Relaxed crystal structures

CuSb (P63/mmc), relaxed in PBEsol:
{"group": "P6_3/mmc", "cell": {"a": 4.158, "c": 5.032}, "sites": [["Cu", "2a", 0, 0, 0], ["Sb", "2c", "1/3", "2/3", 0.25]]}
